Relaxed surfaces of Pr2O2Te (I4/mmm)

Miller indices refer to the conventional cell with roughly a = 4.1 Å, c = 12.9 Å. A slab's termination, or an adsorbate's site, needn't be the most stable one. Unless it was free, the lattice is the bulk crystal's, which may come from another functional.

A (103) slab (10 O, 10 Pr and 5 Te atoms), relaxed in r2SCAN:
25
Lattice="4.0977 0 0 -2.0489 8.9699 0 0 0 28.9899" pbc="T T F"
O 2.05 2.306 7.823
Te 2.05 6.217 8.538
Pr 2.049 0.056 8.571
Pr 0.001 3.166 8.565
O 0.001 0.948 9.3
O 0.001 8.579 10.826
Pr 0 6.273 11.41
Te 2.049 3.352 11.469
Pr 0.001 0.443 11.638
O 2.049 7.145 12.266
O 0 5.728 13.742
Pr 0 3.479 14.443
Te 2.049 0.546 14.495
Pr 2.049 6.583 14.547
O 2.049 4.335 15.248
O 0 2.917 16.724
Pr -0.001 0.65 17.352
Te 0 6.711 17.521
Pr 2.049 3.789 17.58
O 2.048 1.483 18.164
O -0.001 0.144 19.69
Pr 2.048 1.036 20.418
Pr 2.048 6.897 20.425
Te -0.001 3.845 20.452
O -0.001 7.756 21.166

A (001) slab (8 O, 8 Pr and 4 Te atoms), relaxed in r2SCAN:
20
Lattice="5.7951 0 0 0 5.7951 0 0 0 28.6259" pbc="T T F"
Te 0 0 8.069
Pr 2.898 0 9.876
Pr 0 2.898 9.876
O 1.486 1.486 11.053
O 4.309 1.486 11.053
O 1.486 4.309 11.053
O 4.309 4.309 11.053
Pr 0 0 12.152
Pr 2.898 2.898 12.31
Te 2.898 0 14.313
Te 0 2.898 14.313
Pr 0 0 16.316
Pr 2.898 2.898 16.474
O 1.412 1.412 17.572
O 4.383 1.412 17.572
O 1.412 4.383 17.572
O 4.383 4.383 17.572
Pr 2.898 0 18.75
Pr 0 2.898 18.75
Te 2.898 2.898 20.557

A (102) slab (24 O, 24 Pr and 12 Te atoms), relaxed in r2SCAN:
60
Lattice="8.1954 0 0 0 15.4234 0 0 0 25.9741" pbc="T T F"
O 2.049 2.393 7.916
Te 2.049 6.214 7.906
O 6.147 2.612 7.966
Pr 0.092 3.471 8.517
Pr 4.006 3.471 8.517
Pr 2.049 0.443 9.18
Pr 6.147 0.571 9.195
O 4.103 9.593 9.431
O 8.191 9.593 9.431
Te 4.122 13.308 9.611
Te 8.171 13.308 9.611
O 0.017 1.527 9.743
O 4.081 1.527 9.743
Pr 2.049 10.524 9.957
Pr 6.147 10.506 10.046
Pr 0.068 7.492 10.396
Pr 4.03 7.492 10.396
Te 6.147 4.639 10.951
O 6.147 8.384 11.023
O 2.049 8.49 11.106
Te 2.049 4.239 11.268
O 2.049 0.497 11.49
O 6.147 0.593 11.519
Pr 0.04 1.498 12.135
Pr 4.057 1.498 12.135
Pr 2.049 13.788 12.501
Pr 6.147 13.873 12.564
O 0.028 7.3 12.766
O 4.07 7.3 12.766
Te 4.125 11.069 12.987
Te 8.168 11.069 12.987
O 0.028 14.838 13.208
O 4.07 14.838 13.208
Pr 6.147 8.264 13.41
Pr 2.049 8.349 13.473
Pr 0.04 5.216 13.839
Pr 4.057 5.216 13.839
O 6.147 6.121 14.455
O 2.049 6.217 14.484
Te 2.049 2.475 14.706
O 2.049 13.648 14.868
Te 6.147 2.075 15.023
O 6.147 13.754 14.951
Pr 0.068 14.645 15.578
Pr 4.03 14.645 15.578
Pr 6.147 11.632 15.928
Pr 2.049 11.613 16.017
O 0.017 5.187 16.231
O 4.081 5.187 16.231
Te 4.122 8.829 16.363
Te 8.171 8.829 16.363
O 4.103 12.545 16.544
O 8.191 12.545 16.544
Pr 6.147 6.143 16.779
Pr 2.049 6.271 16.794
Pr 0.092 3.243 17.457
Pr 4.006 3.243 17.457
O 6.147 4.102 18.008
Te 2.049 0.5 18.068
O 2.049 4.32 18.058

A (215) slab (14 O, 14 Pr and 7 Te atoms), relaxed in r2SCAN:
35
Lattice="9.1628 0 0 -4.5814 7.9792 0 0 0 25.4539" pbc="T T F"
O 2.667 5.931 7.89
Pr 4.301 4.433 8.099
Te 1.926 2.164 8.312
O 5.349 6.287 8.634
Pr 3.728 7.898 8.737
Pr 0.947 5.428 9.342
O -0.779 6.846 9.418
Te 7.155 3.083 9.488
O 1.886 7.438 10.134
Pr 4.553 0.884 10.226
Pr -2.675 6.431 10.629
O -4.553 7.936 10.858
Te 3.652 4.267 11.259
O 2.743 0.462 11.632
Pr 0.954 1.983 11.638
Pr 2.78 7.504 12.31
O 5.491 0.978 12.403
Te 0 5.261 12.727
O 8.253 1.564 13.051
Pr 6.383 3.018 13.144
Pr 3.628 0.559 13.816
O 1.838 2.081 13.822
Te 5.511 6.255 14.195
O 4.553 2.586 14.596
Pr 2.675 4.091 14.825
Pr 0.028 1.659 15.227
O 7.276 3.084 15.32
O 0.779 3.676 16.036
Te 2.008 7.439 15.966
Pr -0.947 5.094 16.112
Pr 5.434 2.624 16.717
O 3.814 4.235 16.82
Te 2.655 0.378 17.142
Pr 4.862 6.089 17.355
O 6.496 4.591 17.564

A (102) slab (12 O, 12 Pr and 6 Te atoms), relaxed in r2SCAN:
30
Lattice="4.0977 0 0 0 15.4234 0 0 0 25.4961" pbc="T T F"
Pr 0 6.824 7.919
O 2.049 7.833 8.214
Te 2.049 4.254 8.41
O 2.049 0.464 8.471
Pr 0 1.451 9.054
Pr 2.049 13.854 9.648
O 0 7.137 10.119
Te 0 11.1 10.096
O 0 14.862 10.195
Pr 2.049 8.222 10.555
Pr 0 5.042 11.313
O 2.049 6.144 11.842
Te 2.049 2.241 11.904
O 2.049 13.868 11.935
Pr 0 14.874 12.602
Pr 2.049 11.709 12.895
Te 0 8.919 13.593
O 0 12.715 13.562
O 0 5.015 13.655
Pr 2.049 6.117 14.184
Pr 0 2.937 14.941
O 2.049 11.721 15.301
Te 2.049 0.06 15.4
O 2.049 4.022 15.377
Pr 0 12.729 15.848
Pr 2.049 9.708 16.442
O 0 10.695 17.025
Te 0 6.905 17.086
O 0 3.326 17.282
Pr 2.049 4.335 17.577

A (101) slab (16 O, 16 Pr and 8 Te atoms), relaxed in r2SCAN:
40
Lattice="7.1467 0 0 2.3495 7.8514 0 0 0 31.1998" pbc="T T F"
Te 6.902 0.036 8.071
O 4.765 4.952 8.687
O 3.437 1.133 8.773
Pr 6.226 6.754 8.966
Pr 5.068 2.688 9.086
Pr 1.808 1.536 10.343
Pr 3.108 5.54 10.261
O 3.485 3.227 10.666
O 4.753 7.143 10.707
Te 7.216 4.325 11.16
Te 5.874 0.451 11.963
O 3.553 5.379 12.613
O 2.35 1.425 12.671
Pr 4.009 3.083 12.961
Pr 5.225 7.002 13.008
Pr 1.912 5.865 14.246
Pr 0.719 1.906 14.3
O 2.379 3.572 14.589
O 3.579 7.482 14.646
Te 6.038 4.608 15.299
Te 4.731 0.723 15.901
O 1.243 1.76 16.611
O 2.393 5.702 16.553
Pr 2.903 3.426 16.9
Pr 4.06 7.318 16.954
Pr 6.76 2.249 18.239
Pr 7.893 6.182 18.192
O 1.272 3.907 18.529
O 2.419 7.804 18.587
Te 4.895 4.881 19.237
Te 3.553 1.007 20.039
O 7.284 2.105 20.534
O 8.365 6.041 20.493
Pr 1.814 3.796 20.857
Pr 2.863 7.643 20.939
Pr 5.701 2.644 22.114
Pr 6.893 6.43 22.234
O 7.332 4.199 22.427
O 6.004 0.38 22.513
Te 3.867 5.296 23.129

A (105) slab (24 O, 24 Pr and 12 Te atoms), relaxed in r2SCAN:
60
Lattice="8.1954 0 0 -2.0489 12.1501 0 0 0 28.7797" pbc="T T F"
Te 0.003 0.485 7.737
O 2.025 5.289 8.418
O 6.175 5.285 8.429
Pr 1.931 2.979 8.601
Pr 6.266 2.976 8.604
Pr 4.098 5.87 9.349
O 4.098 3.437 9.365
Pr 0.005 6.003 9.384
O 0.002 3.656 9.632
Te 2.051 8.761 9.998
Te 6.132 8.642 10.103
O 6.144 1.744 10.564
O 2.051 1.751 10.565
Pr -0.068 11.46 10.606
Pr 4.163 11.454 10.612
O 2.047 12.138 11.508
Pr -0.002 2.351 11.626
Pr 4.098 2.353 11.551
O -0.001 0.005 11.664
Te 2.072 5.262 12.145
Te 6.117 5.173 12.2
O -0.014 10.478 12.736
O 4.11 10.47 12.739
Pr -0.002 8.109 12.824
Pr 4.099 8.089 12.83
Pr 2.049 11.079 13.681
O 2.049 8.747 13.844
Pr 6.144 11.062 13.765
O 6.145 8.734 13.868
Te 2.064 1.819 14.372
Te 6.131 1.751 14.407
O 0.001 6.986 14.911
O 4.097 6.973 14.936
Pr 0.002 4.658 15.015
Pr 4.098 4.642 15.099
Pr 2.048 7.631 15.95
O 6.161 5.242 16.044
O 2.037 5.25 16.041
Pr 6.149 7.612 15.955
Te 0.03 10.547 16.58
Te 4.074 10.459 16.634
O 0.001 3.565 17.116
Pr 0.002 1.219 17.154
Pr 4.097 1.218 17.228
O 4.099 3.582 17.271
O 2.051 1.827 18.215
O 6.145 1.82 18.215
Pr 1.983 4.267 18.168
Pr 6.215 4.261 18.173
Te 0.015 7.079 18.676
Te 4.096 6.959 18.782
O 6.145 12.065 19.148
O 4.097 0.133 19.415
Pr 6.142 9.718 19.395
Pr 2.048 9.851 19.431
Pr 1.929 0.594 20.176
Pr 6.265 0.592 20.179
O -0.028 10.435 20.351
O 4.122 10.431 20.362
Te -0.003 3.085 21.043

A (217) slab (32 O, 32 Pr and 16 Te atoms), relaxed in r2SCAN with the first 30 atoms held:
80
Lattice="9.201 0 0 -1.825 18.2345 0 0 0 26.0213" pbc="T T F"
Pr 0.346 0.955 11.201
Pr -0.567 10.073 11.201
O 7.338 8.101 11.376
O 6.425 17.218 11.376
Te 3.65 2.207 11.703
Te 2.737 11.324 11.703
O 8.25 5.43 12.03
O 7.338 14.547 12.03
Pr 6.954 3.459 12.205
Pr 6.041 12.576 12.205
Pr 1.258 4.73 12.508
Pr 0.346 13.847 12.508
O -0.038 2.759 12.684
O -0.951 11.876 12.684
Te 4.562 5.982 13.011
Te 3.65 15.099 13.011
O 0.874 0.088 13.338
O -0.038 9.205 13.338
Pr 7.866 7.233 13.513
Pr 6.954 16.351 13.513
Pr 2.171 8.505 13.816
Pr 1.258 17.622 13.816
O 0.874 6.534 13.991
O -0.038 15.651 13.991
Te 6.387 0.639 14.318
Te 5.475 9.756 14.318
O 1.787 3.862 14.645
O 0.874 12.979 14.645
Pr 0.49 1.891 14.821
Pr -0.422 11.008 14.821
Te 0.183 0.125 7.957
O 4.615 3.272 8.117
O 3.711 12.481 8.179
Pr 3.282 1.475 8.54
Pr 2.525 10.628 8.549
Pr 6.828 2.365 8.627
O 4.579 9.814 8.714
Pr 5.88 11.706 8.666
O 5.339 0.654 8.821
Te -0.15 12.523 8.796
Te 0.964 3.928 9.188
O 5.613 6.866 9.378
O 4.666 15.997 9.443
Pr 4.303 4.991 9.56
Pr 3.371 14.224 9.67
Pr 7.786 6.23 9.944
Pr 6.881 15.537 9.873
O 6.484 4.273 10.038
Te 1.679 7.791 10.116
O 5.566 13.453 10.094
Te 0.994 16.525 10.481
O 7.3 1.627 10.749
Pr 5.122 8.68 10.683
O 6.413 10.734 10.691
Pr 4.188 17.837 10.751
O 2.738 1.22 15.273
Pr 4.024 3.243 15.27
O 1.799 10.347 15.33
Pr 3.09 12.401 15.339
Te 7.218 4.555 15.54
O 2.647 7.628 15.928
Te 6.533 13.289 15.905
O 1.728 16.808 15.984
Pr 1.331 5.543 16.149
Pr 0.427 14.85 16.078
Pr 4.841 6.857 16.352
Pr 3.909 16.09 16.461
O 3.547 5.084 16.579
O 2.599 14.215 16.643
Te 7.248 17.153 16.833
O 4.698 2.192 17.201
Te -0.839 8.558 17.225
O 3.634 11.266 17.308
Pr 3.209 0.481 17.394
Pr 2.332 9.375 17.355
Pr 6.755 1.371 17.482
Pr 5.687 10.452 17.472
O 4.502 8.6 17.842
O 3.597 17.809 17.904
Te 0.653 2.722 18.064
